Relaxed structures: P-3m1 CaMg2N2(0001) on C2/c Nb2O5(001)

8 cells of CaMg2N2(0001) on 3 of Nb2O5(001), with [5-1-40] along [1-30]; the film is strained by +4.6% and +3.6% in the plane and −2.4% along its normal. The learned potential PET-MAD placed the film on the substrate, for up to three pairs of terminations. DFT then relaxed up to 6 Å on each side of the interface, with the rest of the substrate held and the rest of the film rigid, and the same atoms of each slab alone.

The strained slab of P-3m1 CaMg2N2(0001) alone (24 Ca, 48 Mg and 48 N atoms), relaxed in r2SCAN+rVV10:
120
Lattice="-7.3021 -6.385 0 7.3021 -6.385 0 0 0 30.24" pbc="T T F"
Mg 0.065 -11.922 7.097
Mg -1.76 -8.729 7.096
Mg 1.89 -8.73 7.097
Mg -3.586 -5.537 7.097
Mg 0.065 -5.537 7.097
Mg 3.715 -5.538 7.097
Mg -1.76 -2.345 7.097
Mg 1.891 -2.345 7.096
N -1.761 -10.859 7.668
N 1.89 -10.859 7.667
N -3.586 -7.666 7.668
N 0.065 -7.666 7.668
N 3.716 -7.666 7.667
N -1.761 -4.474 7.667
N 1.891 -4.474 7.667
N 0.065 -1.281 7.668
Ca 0.066 -9.806 9.225
Ca -5.412 -6.614 9.224
Ca -1.761 -6.614 9.225
Ca 1.891 -6.614 9.225
Ca 5.542 -6.613 9.224
Ca -3.585 -3.42 9.224
Ca 0.067 -3.421 9.225
Ca 3.719 -3.421 9.223
N 0.065 -11.949 10.801
N -1.76 -8.757 10.8
N 1.891 -8.757 10.801
N -3.585 -5.565 10.801
N 0.066 -5.565 10.801
N 3.717 -5.565 10.801
N -1.76 -2.372 10.801
N 1.89 -2.372 10.801
Mg -1.76 -10.882 11.35
Mg 1.891 -10.882 11.35
Mg -3.586 -7.689 11.35
Mg 0.065 -7.688 11.35
Mg 3.716 -7.689 11.35
Mg -1.76 -4.496 11.35
Mg 1.891 -4.496 11.35
Mg 0.065 -1.304 11.35
Mg 0.065 -11.953 12.995
Mg -1.76 -8.761 12.995
Mg 1.891 -8.761 12.995
Mg -3.586 -5.568 12.995
Mg 0.066 -5.568 12.995
Mg 3.716 -5.568 12.995
Mg -1.76 -2.376 12.995
Mg 1.891 -2.376 12.995
N -1.76 -10.884 13.541
N 1.891 -10.884 13.541
N -3.586 -7.691 13.541
N 0.065 -7.691 13.541
N 3.716 -7.691 13.541
N -1.76 -4.499 13.541
N 1.891 -4.499 13.541
N 0.065 -1.306 13.541
Ca 0.066 -9.823 15.121
Ca -5.411 -6.631 15.121
Ca -1.76 -6.631 15.121
Ca 1.891 -6.631 15.121
Ca 5.542 -6.631 15.121
Ca -3.586 -3.438 15.121
Ca 0.066 -3.438 15.121
Ca 3.717 -3.438 15.121
N 0.066 -11.956 16.699
N -1.76 -8.764 16.699
N 1.892 -8.764 16.699
N -3.585 -5.571 16.699
N 0.066 -5.571 16.699
N 3.717 -5.571 16.699
N -1.759 -2.379 16.699
N 1.892 -2.379 16.699
Mg -1.76 -10.887 17.246
Mg 1.891 -10.887 17.246
Mg -3.585 -7.694 17.246
Mg 0.066 -7.694 17.246
Mg 3.717 -7.694 17.246
Mg -1.76 -4.502 17.246
Mg 1.891 -4.502 17.246
Mg 0.066 -1.309 17.246
Mg 0.066 -11.959 18.888
Mg -1.759 -8.767 18.888
Mg 1.892 -8.767 18.888
Mg -3.585 -5.574 18.888
Mg 0.066 -5.574 18.888
Mg 3.717 -5.574 18.888
Mg -1.759 -2.381 18.888
Mg 1.892 -2.381 18.888
N -1.759 -10.89 19.424
N 1.892 -10.89 19.424
N -3.585 -7.697 19.424
N 0.066 -7.697 19.424
N 3.717 -7.697 19.424
N -1.759 -4.505 19.424
N 1.892 -4.505 19.424
N 0.066 -1.312 19.424
Ca 0.072 -9.844 21.008
Ca -5.405 -6.652 21.008
Ca -1.754 -6.652 21.008
Ca 1.897 -6.652 21.008
Ca 5.548 -6.652 21.008
Ca -3.579 -3.459 21.008
Ca 0.072 -3.459 21.008
Ca 3.723 -3.459 21.008
N 0.067 -11.982 22.576
N -1.759 -8.789 22.576
N 1.892 -8.789 22.576
N -3.584 -5.597 22.576
N 0.067 -5.597 22.576
N 3.718 -5.597 22.576
N -1.759 -2.404 22.576
N 1.892 -2.404 22.576
Mg -1.759 -10.918 23.139
Mg 1.892 -10.918 23.139
Mg -3.585 -7.726 23.139
Mg 0.066 -7.726 23.139
Mg 3.717 -7.726 23.139
Mg -1.759 -4.533 23.139
Mg 1.892 -4.533 23.139
Mg 0.066 -1.341 23.139
